Relaxed point defects in PbNb2O6 (C2/c)

Each is one defect in a periodic cell, named by the atoms that it adds and removes. Nearby atoms may have rearranged, and its site needn't be the most stable one. Unless it was free, the lattice is the bulk crystal's, which may come from another functional.

N in place of one O atom (NNb16O47Pb8, charge +1), loosely relaxed in r2SCAN:
72
Lattice="-8.4911 -2.4622 -5.6383 -8.6719 -2.4622 5.6195 -8.5815 7.3866 -0.0094" pbc="T T T"
O -15.663 4.627 -5.039
Nb -14.127 3.662 -4.623
Pb -8.505 -1.143 -4.171
Nb -11.417 1.267 -3.856
O -13.313 0.294 -3.619
O -18.352 4.489 -3.385
N -12.971 4.997 -3.373
O -9.798 2.063 -3.343
O -14.705 2.636 -3.174
O -11.726 4.574 -2.731
O -10.871 -0.246 -2.495
O -19.508 2.227 -2.536
O -15.881 0.405 -2.282
O -7.275 -2.031 -2.228
O -12.309 -2.759 -2.03
O -3.696 -0.268 -1.967
O -12.311 2.071 -1.956
Nb -14.201 -3.751 -1.806
Nb -5.634 -1.263 -1.775
Nb -14.243 1.163 -1.792
Pb -17.152 -1.297 -1.417
Pb -8.615 1.23 -1.362
Pb -17.174 3.654 -1.413
Nb -11.479 -1.267 -1.071
Nb -20.038 1.175 -1.077
Nb -11.626 3.546 -0.895
O -13.38 -0.323 -0.818
O -21.892 2.199 -0.791
O -4.754 2.191 -0.799
O -9.83 3.1 -0.727
O -13.444 4.628 -0.74
O -18.388 0.435 -0.58
O -9.894 -2.077 -0.453
O -14.747 -2.638 -0.415
O -6.156 -0.145 -0.366
O -14.752 2.24 -0.349
O -11.021 5.22 0.244
O -19.511 -2.227 0.336
O -10.99 0.261 0.301
O -19.472 2.696 0.276
O -15.948 -0.45 0.535
O -7.332 2.092 0.546
O -15.966 4.488 0.564
O -12.368 -2.113 0.781
O -20.897 0.281 0.758
O -3.763 0.336 0.823
O -12.348 2.774 0.785
Nb -14.282 -1.168 0.98
Nb -5.702 1.292 1.03
Nb -14.325 3.758 1.038
Pb -17.184 1.268 1.385
Pb -8.587 3.767 1.445
Pb -8.641 -1.246 1.505
Nb -20.071 3.804 1.642
Nb -11.488 1.198 1.83
Nb -11.511 6.2 1.757
O -13.431 0.296 1.984
O -13.417 5.221 1.994
O -9.871 2.046 2.207
O -14.715 -2.38 2.352
O -6.233 0.191 2.439
O -18.419 4.329 2.392
O -14.8 2.649 2.463
O -10.998 -0.233 3.147
O -15.915 0.359 3.338
O -15.919 5.282 3.367
O -12.391 2.157 3.592
Nb -14.299 1.153 3.815
Pb -17.197 3.643 4.327
Nb -11.547 -1.315 4.639
O -9.865 -1.994 5.114
O -14.827 2.261 5.264

N in place of one O atom (NNb16O47Pb8, charge +3), loosely relaxed in r2SCAN:
72
Lattice="-8.4911 -2.4622 -5.6383 -8.6719 -2.4622 5.6195 -8.5815 7.3866 -0.0094" pbc="T T T"
O -10.889 0.228 -5.276
O -15.813 4.489 -5.145
Nb -14.206 3.675 -4.681
Pb -8.557 -1.202 -4.229
Nb -11.428 1.328 -3.807
O -13.298 0.289 -3.628
O -13.452 5.204 -3.596
O -18.382 4.47 -3.378
O -9.77 1.988 -3.348
O -14.727 2.65 -3.211
O -10.96 4.656 -2.629
O -10.886 -0.298 -2.433
O -19.544 2.304 -2.414
O -15.868 0.396 -2.301
O -7.408 -2.026 -2.22
O -12.363 -2.745 -2.058
O -3.74 -0.288 -1.996
O -12.304 2.134 -2.036
Nb -14.213 -3.703 -1.794
Nb -14.253 1.192 -1.843
Nb -5.773 -1.315 -1.732
Pb -17.084 3.482 -1.485
Pb -17.225 -1.196 -1.354
Pb -8.607 1.133 -1.377
Nb -20.169 1.076 -1.154
Nb -11.47 3.665 -1.076
Nb -11.625 -1.251 -1.04
O -13.38 4.615 -0.855
O -13.363 -0.327 -0.814
O -4.818 2.135 -0.821
O -21.772 2.297 -0.698
O -9.839 2.899 -0.59
O -18.473 0.624 -0.497
O -14.837 -2.651 -0.39
O -14.78 2.232 -0.409
O -10.108 -2.484 -0.259
O -6.242 -0.231 -0.301
O -10.866 0.112 0.31
O -11.001 5.112 0.31
O -15.966 -0.378 0.544
O -7.319 2.039 0.546
O -15.865 4.5 0.47
O -12.368 2.692 0.73
N -18.749 3.892 0.716
O -12.499 -2.223 0.775
O -3.782 0.288 0.784
O -20.874 0.371 0.801
Nb -14.373 -1.197 1.032
Nb -5.667 1.309 1.01
Nb -14.239 3.712 0.997
Pb -8.311 -1.085 1.43
Pb -8.649 3.711 1.366
Pb -17.218 1.336 1.479
Nb -11.497 1.209 1.695
Nb -11.532 6.191 1.76
O -13.432 0.269 1.968
Nb -20.451 3.787 1.953
O -18.465 4.475 1.981
O -13.411 5.165 2.013
O -9.921 2.044 2.251
O -6.221 0.172 2.436
O -14.814 2.604 2.394
O -14.842 -2.273 2.483
O -11.051 -0.239 3.129
O -15.907 5.296 3.318
O -15.985 0.368 3.381
O -12.384 2.094 3.528
Nb -14.338 1.096 3.741
Pb -17.17 3.624 4.218
Nb -11.52 -1.199 4.649
O -9.907 -2.063 5.003
O -14.752 2.303 5.165

N in place of one O atom (NNb16O47Pb8, atomic moments summing to 0.7 μB), loosely relaxed in r2SCAN:
72
Lattice="-8.4911 -2.4622 -5.6383 -8.6719 -2.4622 5.6195 -8.5815 7.3866 -0.0094" pbc="T T T"
O -10.872 0.225 -5.274
O -15.808 4.544 -5.097
Nb -14.209 3.693 -4.663
Pb -8.542 -1.166 -4.205
Nb -11.434 1.28 -3.855
O -13.323 0.308 -3.636
O -18.368 4.492 -3.369
O -9.796 2.042 -3.341
O -14.704 2.665 -3.187
O -10.924 -0.229 -2.476
O -19.526 2.238 -2.491
O -11.011 4.698 -2.506
O -15.867 0.413 -2.293
O -7.328 -2.018 -2.222
O -12.318 -2.773 -2.016
O -3.72 -0.274 -1.98
O -12.318 2.142 -1.997
Nb -14.224 -3.748 -1.817
Nb -5.66 -1.294 -1.796
Nb -14.225 1.171 -1.811
Pb -17.158 -1.285 -1.436
Pb -8.564 1.186 -1.389
Pb -17.168 3.637 -1.415
Nb -20.058 1.177 -1.052
Nb -11.478 -1.285 -1.048
Nb -11.481 3.633 -1.038
O -13.377 -0.315 -0.824
O -21.951 2.161 -0.834
O -4.768 2.189 -0.804
O -13.384 4.62 -0.833
O -18.414 0.414 -0.557
O -9.816 2.917 -0.562
O -9.852 -2.061 -0.514
O -14.758 -2.664 -0.398
O -6.153 -0.143 -0.379
O -14.755 2.248 -0.38
O -10.987 0.208 0.338
O -19.516 2.685 0.305
O -10.995 5.144 0.33
O -15.928 -0.435 0.516
O -7.332 2.066 0.536
O -15.913 4.5 0.521
O -12.376 -2.171 0.79
O -20.948 0.3 0.782
O -3.773 0.317 0.823
O -12.361 2.764 0.79
Nb -14.277 -1.177 0.989
Nb -5.694 1.284 1.012
Nb -14.272 3.737 1.004
Pb -8.61 -1.203 1.416
Pb -17.196 1.26 1.399
Pb -8.613 3.748 1.402
Nb -20.077 3.756 1.728
Nb -11.516 1.277 1.774
Nb -11.526 6.207 1.769
O -13.416 0.289 1.972
N -21.974 2.771 1.997
O -13.422 5.223 1.977
O -9.874 2.046 2.249
O -18.431 4.499 2.314
O -14.779 -2.312 2.393
O -6.22 0.205 2.443
O -14.803 2.654 2.425
O -11.018 -0.197 3.161
O -7.366 -2.066 3.349
O -15.928 0.361 3.312
O -12.413 2.158 3.604
Nb -14.309 1.163 3.801
Pb -17.27 3.657 4.215
Nb -11.564 -1.283 4.59
O -9.906 -2.016 5.107
O -14.886 2.237 5.215

N in place of one O atom (NNb16O47Pb8, charge +2, atomic moments summing to 0.7 μB), loosely relaxed in r2SCAN:
72
Lattice="-8.4911 -2.4622 -5.6383 -8.6719 -2.4622 5.6195 -8.5815 7.3866 -0.0094" pbc="T T T"
O -15.733 4.491 -5.13
Nb -14.158 3.662 -4.525
Pb -8.432 -1.199 -4.249
Nb -11.415 1.307 -3.818
O -13.343 0.319 -3.656
O -13.39 5.183 -3.545
O -9.783 2.045 -3.351
O -18.327 4.491 -3.428
O -14.818 2.666 -3.131
O -10.964 4.626 -2.574
O -10.936 -0.204 -2.47
O -19.429 2.249 -2.514
O -7.333 -2.02 -2.262
O -15.858 0.388 -2.282
Nb -14.239 -3.543 -1.965
O -12.276 -2.752 -2.043
O -3.731 -0.32 -1.991
O -12.351 2.159 -2.044
Nb -14.226 1.152 -1.767
Nb -5.697 -1.293 -1.748
Pb -17.1 -1.286 -1.394
Pb -8.611 1.165 -1.402
Pb -17.102 3.626 -1.45
Nb -19.929 1.04 -1.197
Nb -11.479 3.652 -1.059
Nb -11.447 -1.278 -1.035
O -13.354 -0.308 -0.805
O -4.816 2.153 -0.813
O -13.376 4.627 -0.801
O -9.82 -2.067 -0.559
O -21.601 2.412 -0.575
O -18.326 0.474 -0.49
O -9.864 2.869 -0.524
O -14.734 -2.663 -0.385
O -14.769 2.237 -0.355
O -6.207 -0.19 -0.332
N -20.407 2.696 0.04
O -19.539 -2.236 0.324
O -10.907 0.216 0.331
O -10.994 5.138 0.303
O -7.345 2.092 0.531
O -15.86 4.525 0.488
O -15.908 -0.419 0.551
O -12.328 -2.114 0.826
O -20.921 0.295 0.764
O -3.771 0.304 0.79
O -12.381 2.734 0.776
Nb -5.689 1.385 0.92
Nb -14.276 -1.194 1.013
Nb -14.25 3.743 1.013
Pb -8.653 -1.264 1.386
Pb -8.689 3.741 1.445
Pb -17.127 1.312 1.463
Nb -11.545 1.247 1.745
Nb -11.49 6.226 1.748
O -13.43 0.304 1.986
Nb -20.243 3.839 1.952
O -18.448 4.282 2.056
O -13.376 5.195 2.059
O -6.266 0.263 2.435
O -9.988 2.1 2.398
O -14.842 2.649 2.421
O -14.768 -2.272 2.458
O -11.05 -0.273 3.125
O -15.984 0.413 3.366
O -15.84 5.257 3.358
O -12.452 2.1 3.577
Nb -14.332 1.179 3.791
Pb -17.126 3.6 4.253
Nb -11.496 -1.223 4.66
O -9.874 -2.054 5.01
O -14.77 2.327 5.209

N in place of one O atom (NNb40O119Pb20, charge -1), relaxed in r2SCAN:
180
Lattice="8.4007 2.4622 11.2672 -8.7623 2.4622 11.2485 -0.1808 -9.8488 11.2579" pbc="T T T"
O 1.162 0.434 3.378
Pb -0.087 -1.278 4.231
O -1.35 0.418 5.095
O 1.148 -0.424 6.173
O -3.866 0.31 6.443
Nb 2.795 -1.186 6.655
Pb -0.127 -3.651 7.037
Pb -0.123 1.274 7.04
Nb -3.044 -1.165 7.438
O 3.635 0.302 7.634
O -1.38 -0.431 7.898
O 2.252 -2.244 8.095
O -2.541 -2.678 8.803
O 1.1 -4.499 8.984
O 1.107 0.422 8.989
O -3.928 -0.298 9.255
Nb 2.75 -3.745 9.465
Nb 2.752 1.181 9.466
Pb -0.163 -1.292 9.84
Pb -0.153 -6.201 9.855
Nb -3.082 -3.745 10.236
Nb -3.061 1.221 10.264
O 3.597 -0.301 10.448
O -5.003 2.151 10.44
O -1.435 -4.508 10.716
O -1.439 0.381 10.71
O 2.218 -2.676 10.906
O -6.386 -0.228 10.892
O 2.223 2.25 10.904
O -2.588 -2.257 11.618
O 5.988 0.212 11.625
O 1.079 -5.351 11.788
O 1.062 -0.426 11.795
O -7.541 2.014 11.796
O -3.963 -4.627 12.071
O 4.607 -2.156 12.078
O -3.986 0.29 12.073
Nb 2.727 -6.126 12.285
Nb 2.704 -1.182 12.279
Nb -5.872 1.285 12.282
Pb -0.235 1.272 12.644
Pb -0.203 -8.582 12.662
Pb -0.19 -3.661 12.657
Nb -3.134 -1.187 13.049
Nb -3.119 -6.109 13.051
Nb 5.451 1.281 13.062
O 3.549 -4.62 13.265
O -5.027 -2.164 13.253
O 3.547 0.306 13.262
O -5.113 2.745 13.276
O -1.469 -5.354 13.526
O -1.492 -0.418 13.536
O 7.094 2.041 13.543
O 2.16 -7.172 13.724
O 2.168 -2.247 13.719
O -6.421 0.191 13.709
O 2.168 2.681 13.719
O -2.628 -7.608 14.423
O -2.635 -2.676 14.43
O 5.939 -0.21 14.441
O -2.679 2.216 14.425
O 1.021 -4.505 14.615
O -7.567 -2.055 14.606
O 1.012 0.425 14.615
O -3.99 -5.231 14.885
O 4.559 -2.755 14.895
O -4.024 -0.319 14.891
O 4.565 2.161 14.89
Nb 2.649 -8.688 15.087
Nb 2.668 -3.744 15.094
Nb -5.924 -1.283 15.085
Nb 2.656 1.186 15.089
Pb -0.253 -6.2 15.48
Pb -0.256 -1.279 15.473
Nb -3.173 -8.666 15.865
Nb -3.17 -3.739 15.87
Nb 5.404 -1.271 15.884
Nb -3.182 1.165 15.878
O 3.509 -5.23 16.075
O -5.073 -2.767 16.067
O 3.499 -0.303 16.072
O -5.09 2.151 16.072
O -1.52 -4.495 16.345
O 7.049 -2.042 16.355
O -1.536 0.402 16.353
O 2.131 -7.599 16.53
O -6.45 -5.133 16.529
O 2.13 -2.678 16.532
O -6.463 -0.22 16.526
O 2.144 2.246 16.54
O -2.673 -7.165 17.231
O 5.889 -4.714 17.247
O -2.681 -2.249 17.249
O -2.696 2.67 17.241
O 5.885 0.213 17.263
O 0.975 -5.343 17.428
O -7.613 -2.885 17.42
O 0.97 -0.426 17.425
O 4.52 -7.087 17.704
O -4.06 -4.622 17.701
O 4.516 -2.163 17.707
O -4.075 0.298 17.705
Nb 2.617 -6.116 17.901
Nb -5.966 -3.644 17.9
Nb 2.619 -1.18 17.908
Nb 2.608 3.746 17.903
Pb -0.299 -3.651 18.297
Pb -0.289 1.277 18.289
Nb -3.218 -6.113 18.678
Nb 5.362 -3.649 18.686
Nb -3.215 -1.186 18.693
Nb -3.219 3.741 18.681
O -5.115 -7.082 18.886
O 3.462 -4.627 18.889
O -5.134 -2.151 18.878
O 3.465 0.298 18.884
O -1.573 -5.348 19.157
O 7.007 -2.889 19.164
O -1.577 -0.412 19.164
O 2.083 -7.174 19.347
O -6.498 -4.706 19.343
O 2.087 -2.255 19.343
O 2.077 2.679 19.347
O -2.717 -7.613 20.037
O 5.853 -5.146 20.06
O -2.756 -2.663 20.062
O -2.734 2.247 20.056
O -7.655 -6.968 20.238
O 0.933 -4.508 20.238
O 0.944 0.413 20.232
O 4.475 -7.692 20.519
O -4.102 -5.234 20.512
O 4.48 -2.769 20.518
O -4.115 -0.295 20.515
Nb -6.007 -6.212 20.712
Nb 2.579 -3.749 20.716
Nb 2.585 1.195 20.727
Pb -0.347 -6.192 21.116
Pb -0.331 -1.273 21.114
Pb -0.331 3.638 21.112
Nb 5.323 -6.208 21.503
Nb -3.272 -3.752 21.508
Nb -3.262 1.182 21.498
O 3.423 -5.23 21.703
O -5.174 -2.759 21.686
O 3.428 -0.301 21.709
O -1.604 -4.477 21.934
O 6.963 -6.975 21.979
O -1.616 0.422 21.974
O 2.058 -2.668 22.149
O -6.552 -5.147 22.15
O -2.758 -7.203 22.845
O 5.813 -4.716 22.877
O -2.773 -2.242 22.876
O 0.905 -5.328 23.041
O 0.886 -0.422 23.059
O 4.432 -7.086 23.333
O -4.159 -4.597 23.304
Nb 2.529 -6.1 23.538
Nb 2.532 -1.187 23.533
Pb -0.426 -3.658 23.942
Pb -0.375 1.277 23.926
Nb -3.31 -1.175 24.312
Nb -3.245 -6.074 24.351
O 3.385 -4.623 24.523
N -1.628 -5.354 24.781
O -1.669 -0.409 24.793
O 2.023 -2.241 24.985
O -2.827 -2.656 25.696
O 0.874 -4.502 25.886
O -4.217 -5.233 26.141
Nb 2.497 -3.737 26.357
Pb -0.488 -6.196 26.664
Pb -0.443 -1.277 26.735
Nb -3.354 -3.755 27.114
O 3.34 -5.227 27.343
O -1.713 -4.499 27.628
O 0.806 -5.322 28.7
Pb -0.486 -3.649 29.554
O -1.756 -5.35 30.415
